Relaxed crystal structures

Bi2O2(TeO3) (Aem2), relaxed in r2SCAN:
{"group": "Aem2", "cell": {"a": 11.677, "b": 16.586, "c": 5.534}, "sites": [["Bi", "4c", 0.1213, 0.25, 0], ["Bi", "4c", 0.3734, 0.25, 0.4776], ["Bi", "8d", 0.107, 0.0849, 0.4609], ["Te", "8d", 0.3661, 0.0818, 0.9611], ["O", "4a", 0, 0, 0.2638], ["O", "4c", 0.2084, 0.25, 0.3445], ["O", "8d", 0.0202, 0.1597, 0.1805], ["O", "8d", 0.2354, 0.046, 0.1225], ["O", "8d", 0.2943, 0.159, 0.7659], ["O", "8d", 0.4301, 0.1478, 0.2021]]}

BaGe2O5 (Cmce), relaxed in r2SCAN:
{"group": "Cmce", "cell": {"a": 5.546, "b": 9.874, "c": 14.359}, "sites": [["Ba", "8f", 0, 0.1629, 0.0806], ["Ge", "8f", 0, -0.0041, 0.359], ["Ge", "8f", 0, 0.1721, 0.8176], ["O", "8e", 0.25, 0.2536, 0.25], ["O", "8f", 0, -0.0055, 0.2386], ["O", "8f", 0, 0.1676, 0.3989], ["O", "16g", 0.2437, 0.0903, 0.9063]]}
